Relaxed structures from a DFT study of these cases:
- a Ga dangling bond (backed by three N) with added H near the interface of SiO2 on GaN(1-100)
- a Ga dangling bond (backed by three N) near the interface of SiO2 on GaN(1-100)

They can include metastable forms and reference structures, such as a clean host or a free molecule. Learned potentials proposed many of the starting structures, and made any amorphous part.

A periodic cell (Ga80H4N80O70Si35, charge +1, net moment 1 μB), relaxed in r2SCAN:
269
Lattice="12.7344 0 0 0 10.3688 0 -0.7418 0.9081 25.2844" pbc="T T T"
N 10.883 4.704 0.412
Ga 10.895 2.731 0.59
N 4.56 4.841 0.622
Ga 10.921 7.936 0.645
Ga 1.382 8.042 0.597
N 10.842 9.89 0.64
N 1.452 10.032 0.596
Ga 1.394 2.794 0.682
N 7.7 4.609 0.693
N 1.385 4.747 0.667
Ga 7.729 8.017 0.69
Ga 4.582 2.883 0.798
Ga 4.54 8.062 0.803
N 4.611 10.015 0.828
Ga 7.722 2.698 0.945
N 7.687 9.986 0.903
Ga 12.51 0.237 1.49
Ga 9.326 5.362 1.539
Ga 12.471 5.424 1.465
N 12.501 2.187 1.572
Ga 6.158 5.425 1.646
Ga 2.957 5.48 1.59
N 9.333 7.311 1.626
N 12.538 7.376 1.584
Ga 9.338 0.21 1.719
Ga 2.974 0.281 1.689
N 2.971 2.232 1.684
N 9.396 2.155 1.726
N 2.908 7.421 1.672
N 6.15 7.369 1.685
Ga 6.137 0.266 1.836
N 6.1 2.206 1.833
N 12.495 4.785 3.349
Ga 12.501 2.822 3.41
N 2.961 4.81 3.435
N 9.338 4.774 3.418
Ga 12.522 8.006 3.418
N 12.519 9.97 3.374
Ga 9.364 2.821 3.518
Ga 2.957 2.854 3.5
N 6.142 4.801 3.493
Ga 2.93 8.024 3.498
Ga 6.149 7.998 3.52
Ga 9.342 7.969 3.461
N 9.343 9.927 3.526
N 2.955 9.981 3.502
Ga 6.139 2.852 3.604
N 6.139 9.948 3.613
Ga 1.341 5.428 4.335
Ga 10.936 5.418 4.34
Ga 1.342 0.249 4.369
Ga 7.762 0.227 4.449
Ga 10.955 0.222 4.377
N 1.347 2.205 4.382
N 7.766 2.186 4.45
N 10.953 2.179 4.413
Ga 4.537 5.443 4.396
Ga 7.759 5.421 4.385
N 1.345 7.379 4.416
N 4.529 7.388 4.427
N 7.754 7.366 4.423
N 10.948 7.368 4.391
Ga 4.529 0.247 4.455
N 4.527 2.201 4.461
Ga 1.353 2.835 6.214
Ga 10.934 2.83 6.233
N 1.355 4.791 6.195
N 4.549 4.796 6.242
N 7.753 4.786 6.235
N 10.929 4.786 6.202
Ga 1.36 8.017 6.247
Ga 10.947 8.008 6.229
N 1.359 9.973 6.22
N 10.945 9.962 6.228
Ga 4.543 2.843 6.27
Ga 7.759 2.832 6.267
Ga 4.536 8.018 6.263
Ga 7.75 8.01 6.254
N 4.536 9.968 6.28
N 7.752 9.962 6.281
Ga 2.941 5.433 7.134
Ga 6.155 5.428 7.145
Ga 9.349 5.422 7.147
Ga 12.509 5.427 7.144
N 2.94 2.195 7.151
N 6.154 2.197 7.169
N 9.349 2.193 7.186
N 12.511 2.191 7.162
N -0.209 7.379 7.211
N 2.943 7.385 7.209
N 6.139 7.379 7.174
N 9.356 7.373 7.163
Ga 2.938 10.61 7.16
Ga 6.142 10.609 7.155
Ga 9.358 10.606 7.152
Ga 12.52 10.605 7.159
Ga -0.231 2.836 8.981
Ga 2.947 2.839 8.964
Ga 6.158 2.843 8.988
Ga 9.341 2.838 9.015
N -0.228 4.793 8.997
N 2.945 4.796 8.978
N 6.162 4.796 8.998
N 9.346 4.788 9.001
Ga 6.135 8.02 9.002
Ga 9.365 8.017 8.985
N -0.211 9.966 9.005
N 2.947 9.969 9.004
N 6.139 9.97 8.992
N 9.351 9.972 8.996
Ga -0.191 8.018 9.056
Ga 2.943 8.023 9.055
N 1.363 2.179 9.87
N 4.556 2.186 9.873
N 10.925 2.202 9.95
Ga 4.548 5.441 9.87
Ga 7.761 5.412 9.925
Ga 10.924 5.416 9.949
Ga 1.36 5.454 9.911
N 7.753 7.365 9.874
Ga 1.373 10.587 9.946
Ga 4.538 10.597 9.898
Ga 7.741 10.631 9.856
Ga 10.94 10.612 9.916
N 7.736 2.216 9.957
N 4.543 7.391 9.991
N 10.942 7.37 9.963
N 1.391 7.399 10.088
Ga 1.367 2.869 11.643
Ga 7.776 8.039 11.646
Ga 4.527 2.859 11.657
N 1.352 4.834 11.729
N 4.553 4.817 11.689
N 7.724 9.985 11.677
N 10.936 9.957 11.746
Ga 7.723 2.855 11.802
Ga 10.939 2.855 11.779
N 7.779 4.796 11.803
N 10.901 4.802 11.809
Ga 4.546 8.009 11.838
Ga 10.952 8.007 11.779
N 1.383 9.933 11.785
N 4.541 9.944 11.751
Ga 1.39 8.012 12.008
N 2.944 2.229 12.539
Ga 6.136 10.605 12.541
N -0.17 2.152 12.619
Ga 9.329 10.598 12.608
N 6.084 2.159 12.711
N 9.33 2.16 12.656
Ga 2.964 5.409 12.665
Ga 6.138 5.363 12.652
N 6.242 7.368 12.656
N 9.307 7.431 12.671
Ga -0.208 10.557 12.705
Ga -0.223 5.371 12.764
Ga 9.347 5.442 12.812
Ga 2.952 10.599 12.791
N -0.255 7.328 12.921
N 3.091 7.371 13.108
H 9.362 2.445 13.637
Si 2.886 2.87 14.179
O 5.998 4.403 14.201
O 2.9 4.457 14.179
O 9.06 9.78 14.202
Si 0.029 2.761 14.253
Si 5.748 2.831 14.327
O -0.185 4.344 14.267
Si 6.39 7.869 14.3
Si 9.217 8.186 14.268
O -0.216 9.631 14.283
O 6.187 9.57 14.265
Si 12.155 8.092 14.525
O 9.481 5.07 14.592
O 1.503 2.293 14.791
O 4.268 2.345 14.831
Si 3.574 7.521 14.879
O 5.171 7.127 15.006
O 7.835 7.598 14.953
O 10.603 7.804 14.96
H 6.582 10.085 14.993
O 11.636 1.923 15.051
O 6.657 2.059 15.4
O 3.639 8.997 15.613
O 2.798 6.491 15.836
O 0.155 7.39 15.767
Si 9.352 4.7 16.154
O 7.893 4.071 16.416
Si 11.366 2.292 16.6
O 10.384 3.543 16.602
Si 7.271 2.651 16.792
O 8.241 1.421 17.106
Si 3.836 9.223 17.248
O 0.038 2.713 17.256
O 9.539 5.856 17.261
O 10.773 1.028 17.405
Si 0.055 7.606 17.388
Si 2.749 6.452 17.476
O 0.328 9.191 17.581
O 2.721 10.33 17.619
O 3.607 7.758 17.911
O 5.244 9.696 17.934
O 6.297 2.937 18.024
O 1.216 6.625 17.953
O 3.39 5.135 18.146
Si 9.356 1.057 18.188
O 11.428 7.281 18.164
Si 1.381 10.01 18.483
Si 10.075 6.528 18.63
Si 0.41 2.526 18.82
O 9.033 9.999 18.783
O 0.782 0.986 19.097
O 1.617 3.497 19.125
O 8.895 7.498 19.146
O 9.372 2.233 19.3
O 4.134 2.828 19.311
Si 3.086 4.047 19.326
Si 5.716 2.581 19.486
O 1.801 9.002 19.645
Si 5.595 9.874 19.555
O 11.9 2.957 19.732
O 6.018 1.039 19.815
Si 8.524 8.898 19.835
O 10.417 5.595 19.929
O 6.901 8.998 19.987
Si 10.555 2.393 20.409
O 4.272 9.573 20.457
O 6.356 3.458 20.691
O 3.15 4.672 20.802
Si 2.885 8.777 20.804
O 10.861 0.905 20.925
O 3.286 7.234 20.859
O 8.147 5.345 21.151
O 5.472 5.865 21.213
O 9.384 9.102 21.21
Si 9.744 5.078 21.324
O 10.045 3.488 21.473
Si 6.668 4.81 21.526
Si 3.872 5.908 21.512
O 12.035 8.99 21.762
Si 10.686 9.911 21.781
O 2.041 9.149 22.119
O 10.341 5.758 22.702
Si 0.562 9.292 22.778
O 6.667 4.674 23.148
O 3.463 5.825 23.087
O 0.303 10.88 23.104
O 10.515 10.434 23.294
O 2.62 0.886 23.842
O 8.2 11.047 23.821
O 8.257 6.588 23.932
O 5.418 11.077 23.887
Si 9.864 6.463 24.095
O 5.618 6.82 24.126
O 0.535 8.432 24.143
Si 6.882 5.844 24.242
Si 9.735 1.04 24.28
Si 1.085 1.289 24.254
O 10.083 2.604 24.36
O 0.779 2.853 24.363
Si 4.025 6.634 24.359
O 10.42 7.928 24.359
Si 6.851 1.176 24.544
Si 4.02 1.304 24.499
O 4.063 2.9 24.541
O 3.466 8.116 24.515
H 7.042 8.723 24.468
O 6.946 2.749 24.663
H 0.675 5.993 24.984

A periodic cell (Ga80H4N80O70Si35), relaxed in r2SCAN:
269
Lattice="12.7344 0 0 0 10.3688 0 -0.7418 0.9081 25.2844" pbc="T T T"
N 10.884 4.708 0.405
Ga 10.896 2.735 0.589
N 4.562 4.845 0.622
Ga 10.922 7.939 0.644
Ga 1.382 8.048 0.604
N 10.842 9.894 0.638
N 1.454 10.038 0.594
Ga 1.395 2.799 0.683
N 7.701 4.613 0.688
N 1.386 4.752 0.664
Ga 7.729 8.02 0.687
Ga 4.584 2.887 0.8
Ga 4.54 8.065 0.802
N 4.612 10.019 0.822
Ga 7.723 2.702 0.944
N 7.688 9.99 0.896
Ga 12.511 0.241 1.492
Ga 9.327 5.366 1.538
Ga 12.472 5.427 1.466
N 12.502 2.192 1.568
Ga 6.16 5.43 1.648
Ga 2.957 5.484 1.593
N 9.332 7.314 1.62
N 12.537 7.379 1.582
Ga 9.338 0.214 1.718
Ga 2.976 0.286 1.69
N 2.972 2.237 1.68
N 9.398 2.159 1.72
N 2.91 7.425 1.669
N 6.151 7.373 1.679
Ga 6.139 0.27 1.834
N 6.102 2.209 1.829
N 12.495 4.788 3.343
Ga 12.502 2.825 3.411
N 2.961 4.812 3.43
N 9.339 4.777 3.41
Ga 12.521 8.009 3.42
N 12.519 9.973 3.368
Ga 9.364 2.824 3.517
Ga 2.957 2.856 3.501
N 6.143 4.804 3.488
Ga 2.931 8.027 3.5
Ga 6.15 8.002 3.519
Ga 9.342 7.972 3.461
N 9.343 9.93 3.518
N 2.956 9.984 3.495
Ga 6.139 2.854 3.605
N 6.139 9.95 3.606
Ga 1.342 5.43 4.337
Ga 10.937 5.421 4.341
Ga 7.763 0.229 4.447
Ga 10.955 0.224 4.376
Ga 1.343 0.251 4.369
N 1.347 2.207 4.375
N 7.767 2.189 4.442
N 10.953 2.182 4.406
Ga 4.537 5.444 4.398
Ga 7.76 5.424 4.385
N 1.345 7.381 4.409
N 4.531 7.389 4.42
N 7.754 7.368 4.416
N 10.947 7.37 4.384
Ga 4.53 0.249 4.455
N 4.527 2.204 4.454
Ga 1.353 2.835 6.216
Ga 10.934 2.83 6.234
N 1.354 4.791 6.187
N 4.549 4.795 6.234
N 7.754 4.786 6.226
N 10.929 4.786 6.193
Ga 1.36 8.018 6.248
Ga 10.948 8.01 6.231
N 1.358 9.973 6.209
N 10.943 9.963 6.216
Ga 4.541 2.842 6.272
Ga 7.758 2.832 6.267
Ga 4.536 8.018 6.264
Ga 7.749 8.011 6.255
N 4.535 9.968 6.27
N 7.754 9.962 6.268
N 2.94 2.193 7.143
Ga 2.94 5.431 7.137
Ga 6.155 5.427 7.146
Ga 9.35 5.421 7.146
Ga 12.509 5.426 7.145
N 6.154 2.197 7.159
N 9.349 2.193 7.179
N 12.51 2.192 7.154
N -0.21 7.378 7.202
N 2.943 7.383 7.196
N 6.14 7.377 7.164
N 9.356 7.373 7.155
Ga 2.936 10.607 7.164
Ga 6.143 10.608 7.153
Ga 9.358 10.605 7.151
Ga 12.519 10.605 7.158
Ga -0.228 2.83 8.983
Ga 2.946 2.829 8.969
Ga 6.152 2.836 8.99
Ga 9.34 2.835 9.016
N -0.231 4.789 8.987
N 2.944 4.787 8.968
N 6.163 4.79 8.986
N 9.346 4.786 8.991
Ga 6.129 8.022 9.002
Ga 9.366 8.017 8.984
N -0.216 9.966 8.986
N 2.944 9.964 8.99
N 6.143 9.968 8.971
N 9.35 9.971 8.986
Ga -0.185 8.021 9.058
Ga 2.942 8.021 9.055
N 1.36 2.173 9.863
N 4.555 2.178 9.862
N 7.735 2.211 9.948
N 10.924 2.199 9.943
Ga 1.36 5.449 9.911
Ga 4.547 5.433 9.868
Ga 7.76 5.409 9.92
Ga 10.924 5.414 9.946
N 7.753 7.362 9.863
Ga 4.532 10.583 9.912
Ga 7.735 10.624 9.855
Ga 10.943 10.607 9.913
N 4.542 7.378 9.974
N 10.943 7.368 9.955
Ga 1.376 10.575 9.966
N 1.392 7.39 10.073
Ga 1.383 2.851 11.648
Ga 7.774 8.042 11.639
Ga 4.505 2.836 11.66
N 1.344 4.831 11.72
N 4.559 4.807 11.678
N 4.56 9.925 11.713
N 7.728 9.986 11.673
N 10.924 9.958 11.736
Ga 7.714 2.846 11.8
Ga 10.942 2.849 11.778
N 7.782 4.788 11.787
N 10.897 4.798 11.799
Ga 4.542 8.024 11.829
Ga 10.957 8.012 11.774
N 1.351 9.922 11.762
Ga 1.397 8.032 12.008
N 2.939 2.264 12.546
Ga 6.109 10.593 12.524
N -0.174 2.152 12.619
Ga 6.137 5.36 12.634
N 6.248 7.356 12.639
Ga 9.325 10.594 12.605
N 6.083 2.152 12.707
N 9.327 2.157 12.65
Ga 2.966 5.402 12.655
N 9.307 7.423 12.661
Ga -0.197 10.548 12.69
Ga -0.22 5.374 12.75
Ga 9.343 5.436 12.801
N -0.26 7.326 12.919
N 3.094 7.356 13.1
Ga 2.931 10.492 13.103
H 9.358 2.448 13.63
Si 0.027 2.774 14.246
Si 2.887 2.897 14.166
O 6.044 4.405 14.189
O 2.894 4.491 14.193
O 9.068 9.766 14.202
Si 5.752 2.839 14.315
O -0.224 4.354 14.259
Si 6.391 7.852 14.28
Si 9.215 8.171 14.26
O -0.294 9.636 14.28
O 6.204 9.55 14.252
Si 12.136 8.087 14.515
O 9.449 5.043 14.586
O 1.498 2.348 14.807
O 4.274 2.406 14.847
Si 3.582 7.53 14.873
O 7.834 7.58 14.945
O 5.173 7.102 14.98
O 10.59 7.764 14.963
H 6.624 10.06 14.968
O 11.64 1.933 15.058
O 6.665 2.066 15.391
O 3.706 8.965 15.683
O 0.151 7.404 15.764
O 2.804 6.513 15.852
Si 9.34 4.697 16.152
O 7.884 4.075 16.46
Si 11.366 2.3 16.6
O 10.373 3.544 16.613
Si 7.262 2.645 16.789
O 8.236 1.417 17.111
O 0.027 2.729 17.274
O 9.541 5.863 17.252
Si 3.863 9.195 17.297
O 10.774 1.035 17.413
Si 0.059 7.611 17.38
Si 2.748 6.451 17.483
O 0.347 9.191 17.592
O 2.755 10.315 17.667
O 6.28 2.902 18.025
O 1.211 6.622 17.955
O 3.605 7.739 17.977
O 5.267 9.668 17.992
Si 9.355 1.063 18.189
O 3.379 5.123 18.15
O 11.429 7.294 18.164
Si 1.396 10.007 18.497
Si 10.077 6.535 18.617
Si 0.405 2.525 18.829
O 9.032 10.01 18.803
O 0.785 0.986 19.099
O 8.897 7.505 19.142
O 1.61 3.493 19.153
O 9.37 2.238 19.304
O 4.127 2.818 19.326
Si 3.083 4.041 19.331
Si 5.71 2.571 19.493
Si 5.605 9.867 19.602
O 1.793 9.012 19.681
O 11.902 2.953 19.753
Si 8.533 8.899 19.847
O 6.013 1.038 19.86
O 10.414 5.601 19.922
O 6.917 9 20.038
Si 10.549 2.397 20.414
O 4.281 9.561 20.505
O 6.355 3.469 20.683
O 3.156 4.665 20.809
Si 2.884 8.775 20.827
O 10.85 0.91 20.938
O 3.268 7.228 20.881
O 8.145 5.357 21.147
O 5.47 5.875 21.216
O 9.4 9.089 21.219
Si 9.742 5.087 21.316
O 10.036 3.497 21.473
Si 6.667 4.818 21.52
Si 3.869 5.904 21.519
O 12.043 8.995 21.766
Si 10.692 9.912 21.788
O 2.048 9.149 22.148
O 10.34 5.766 22.695
Si 0.565 9.296 22.788
O 6.668 4.678 23.143
O 3.466 5.815 23.096
O 0.304 10.885 23.107
O 10.519 10.431 23.301
O 2.621 0.899 23.838
O 8.203 11.054 23.815
O 8.256 6.591 23.925
O 5.42 11.086 23.88
Si 9.863 6.467 24.092
O 5.619 6.822 24.121
Si 6.882 5.846 24.239
O 0.527 8.435 24.151
Si 9.737 1.043 24.28
Si 1.087 1.296 24.256
O 10.086 2.607 24.356
O 0.779 2.86 24.361
Si 4.027 6.634 24.362
O 10.416 7.932 24.355
Si 6.853 1.181 24.54
Si 4.022 1.311 24.497
O 4.067 2.907 24.539
O 3.468 8.117 24.513
H 7.04 8.729 24.464
O 6.95 2.755 24.658
H 0.677 5.999 24.982

A periodic cell (Ga80H4N80O70Si35, charge +2), relaxed in HSE06:
269
Lattice="12.7344 0 0 0 10.3688 0 -0.7418 0.9081 25.2844" pbc="T T T"
N 10.881 4.694 0.429
Ga 10.891 2.72 0.598
N 4.557 4.826 0.628
Ga 1.38 8.034 0.592
N 10.839 9.88 0.646
N 1.447 10.024 0.605
Ga 1.391 2.784 0.689
N 7.699 4.599 0.706
N 1.381 4.736 0.678
Ga 10.918 7.926 0.653
Ga 7.724 8.008 0.701
Ga 4.577 2.868 0.803
Ga 4.537 8.047 0.806
N 4.605 10.001 0.838
Ga 7.717 2.685 0.944
N 7.682 9.976 0.914
Ga 12.506 0.228 1.491
Ga 9.324 5.353 1.543
Ga 12.469 5.415 1.47
N 12.497 2.177 1.581
Ga 6.154 5.414 1.646
Ga 2.954 5.47 1.591
N 9.33 7.301 1.635
N 12.539 7.368 1.59
Ga 9.334 0.201 1.719
Ga 2.97 0.271 1.691
N 9.39 2.145 1.732
N 2.967 2.221 1.693
N 2.903 7.411 1.676
N 6.144 7.357 1.694
Ga 6.131 0.258 1.838
N 6.097 2.196 1.84
Ga 12.499 2.814 3.413
N 2.96 4.802 3.443
N 9.336 4.766 3.427
N 12.494 4.778 3.359
Ga 12.521 7.998 3.419
N 12.516 9.963 3.384
Ga 2.955 2.846 3.502
Ga 9.36 2.813 3.519
N 6.14 4.794 3.501
Ga 2.927 8.015 3.498
Ga 6.146 7.99 3.522
Ga 9.34 7.961 3.463
N 9.341 9.92 3.532
N 2.953 9.973 3.51
Ga 6.136 2.844 3.606
N 6.136 9.94 3.621
Ga 1.34 5.421 4.335
Ga 10.934 5.411 4.342
Ga 1.34 0.242 4.367
Ga 7.76 0.22 4.447
Ga 10.952 0.215 4.374
N 1.345 2.198 4.391
N 10.95 2.172 4.42
Ga 4.535 5.435 4.396
Ga 7.757 5.414 4.385
N 1.344 7.373 4.424
N 4.526 7.381 4.435
N 7.751 7.358 4.43
N 10.947 7.361 4.397
Ga 4.527 0.24 4.454
N 4.525 2.194 4.469
N 7.763 2.179 4.457
Ga 1.352 2.832 6.213
Ga 10.932 2.825 6.231
N 1.355 4.788 6.205
N 7.752 4.781 6.244
N 10.928 4.781 6.212
Ga 1.358 8.012 6.246
Ga 10.944 8.001 6.227
N 1.358 9.969 6.231
N 10.942 9.956 6.234
Ga 4.542 2.84 6.269
Ga 7.759 2.828 6.266
N 4.548 4.793 6.252
Ga 4.536 8.012 6.261
Ga 7.751 8.004 6.251
N 4.536 9.963 6.29
N 7.752 9.956 6.287
Ga 2.94 5.43 7.132
Ga 6.156 5.424 7.143
Ga 9.348 5.418 7.148
Ga 12.508 5.423 7.142
Ga 6.146 10.606 7.145
Ga 9.357 10.602 7.149
Ga 12.514 10.603 7.148
N 2.941 2.193 7.162
N 6.152 2.193 7.178
N 9.348 2.189 7.193
N 12.511 2.188 7.169
N -0.21 7.375 7.216
N 2.942 7.384 7.219
N 6.138 7.375 7.179
N 9.355 7.37 7.169
Ga 2.938 10.609 7.152
Ga -0.237 2.841 8.975
Ga 2.949 2.845 8.962
Ga 6.165 2.847 8.985
Ga 9.342 2.839 9.012
N -0.226 4.795 9.006
N 2.947 4.799 8.989
N 6.161 4.798 9.008
N 9.346 4.788 9.012
Ga 6.143 8.011 8.996
Ga 9.364 8.013 8.983
N -0.22 9.961 9.009
N 2.951 9.973 9.022
N 6.147 9.965 8.998
N 9.351 9.971 9.002
Ga -0.199 8.008 9.05
Ga 2.944 8.02 9.053
N 1.364 2.181 9.88
N 4.558 2.187 9.889
Ga 4.551 5.446 9.866
Ga 7.763 5.412 9.93
Ga 1.361 5.459 9.908
N 7.753 7.365 9.882
Ga 1.348 10.594 9.897
Ga 4.564 10.604 9.855
Ga 7.748 10.635 9.854
Ga 10.933 10.615 9.915
N 7.735 2.219 9.964
N 10.927 2.203 9.954
Ga 10.923 5.416 9.951
N 4.546 7.4 9.997
N 10.941 7.371 9.97
N 1.39 7.407 10.095
Ga 1.339 2.902 11.636
Ga 7.78 8.037 11.649
Ga 4.566 2.893 11.656
N 1.357 4.846 11.735
N 4.554 4.831 11.696
N 7.72 9.985 11.675
N 10.943 9.958 11.749
Ga 7.734 2.862 11.802
Ga 10.934 2.86 11.776
N 7.779 4.801 11.819
N 10.904 4.805 11.817
Ga 4.553 7.98 11.842
Ga 10.95 8.005 11.781
N 1.384 9.928 11.803
N 4.551 9.943 11.787
Ga 1.386 7.982 12.008
Ga 2.957 10.722 12.383
N 2.948 2.228 12.53
N -0.168 2.155 12.619
Ga 6.168 10.617 12.566
Ga 9.329 10.599 12.602
N 6.09 2.163 12.722
N 9.333 2.159 12.654
Ga 2.966 5.409 12.673
Ga 6.145 5.365 12.668
N 6.242 7.377 12.666
N 9.307 7.439 12.674
Ga -0.232 10.569 12.72
Ga -0.228 5.373 12.774
Ga 9.351 5.451 12.824
N -0.252 7.333 12.922
N 3.091 7.38 13.096
H 9.368 2.433 13.636
Si 2.885 2.851 14.193
O 2.906 4.426 14.167
O 5.948 4.396 14.203
O 9.044 9.789 14.191
Si 0.035 2.754 14.257
Si 5.74 2.824 14.342
O -0.139 4.336 14.265
Si 6.391 7.883 14.309
Si 9.216 8.2 14.267
O -0.162 9.628 14.275
O 6.186 9.584 14.273
Si 12.165 8.103 14.53
O 9.512 5.115 14.601
O 1.509 2.243 14.767
O 4.259 2.284 14.802
Si 3.572 7.529 14.87
O 10.61 7.848 14.946
O 11.64 1.926 15.046
O 5.167 7.148 15.008
O 7.835 7.613 14.951
H 6.561 10.093 15.013
O 6.629 2.068 15.431
O 3.615 9.029 15.547
O 2.785 6.492 15.797
O 0.147 7.396 15.77
Si 9.363 4.715 16.155
O 7.9 4.079 16.358
Si 11.367 2.3 16.6
O 10.394 3.554 16.579
Si 7.28 2.681 16.803
O 8.25 1.454 17.106
O 0.041 2.713 17.246
Si 3.819 9.244 17.206
O 9.527 5.847 17.283
O 10.77 1.034 17.385
Si 2.745 6.456 17.444
Si 0.047 7.604 17.395
O 0.308 9.186 17.595
O 2.686 10.331 17.555
O 3.609 7.768 17.834
O 1.222 6.63 17.933
O 5.216 9.717 17.9
O 6.336 3.002 18.043
O 3.392 5.147 18.109
Si 9.362 1.069 18.184
O 11.426 7.259 18.161
Si 1.378 10.008 18.47
Si 10.069 6.529 18.646
Si 0.425 2.529 18.81
O 9.029 10.006 18.753
O 0.797 0.99 19.081
O 1.639 3.495 19.089
O 8.898 7.513 19.143
O 9.402 2.235 19.298
O 4.158 2.877 19.303
Si 3.093 4.075 19.307
Si 5.733 2.61 19.489
Si 5.589 9.897 19.523
O 1.841 9.004 19.614
O 11.923 2.96 19.726
O 6.017 1.059 19.765
Si 8.519 8.917 19.817
O 10.413 5.61 19.947
O 6.896 9.02 19.943
Si 10.581 2.399 20.41
O 4.276 9.61 20.437
O 6.371 3.445 20.718
O 3.127 4.725 20.769
Si 2.9 8.803 20.801
O 10.882 0.915 20.927
O 3.334 7.274 20.885
O 8.154 5.332 21.165
O 5.477 5.844 21.223
O 9.376 9.136 21.187
Si 9.749 5.077 21.339
O 10.07 3.493 21.469
Si 6.677 4.801 21.545
Si 3.88 5.921 21.514
O 12.026 8.997 21.764
Si 10.683 9.924 21.776
O 2.026 9.177 22.092
O 10.335 5.747 22.722
Si 0.557 9.299 22.773
O 3.47 5.816 23.085
O 0.293 10.88 23.115
O 6.682 4.674 23.166
O 10.498 10.434 23.288
O 8.191 11.034 23.84
O 2.611 0.872 23.857
O 5.409 11.058 23.901
O 8.259 6.59 23.961
Si 9.865 6.453 24.113
O 5.616 6.808 24.145
O 0.547 8.438 24.135
Si 9.724 1.03 24.286
Si 1.08 1.281 24.264
Si 6.885 5.843 24.257
O 10.069 2.591 24.375
O 0.778 2.842 24.376
Si 4.024 6.617 24.364
O 10.429 7.911 24.379
Si 4.012 1.288 24.508
O 3.462 8.093 24.527
H 7.03 8.716 24.473
Si 6.84 1.16 24.553
O 4.054 2.88 24.552
O 6.928 2.732 24.669
H 0.671 5.975 24.995
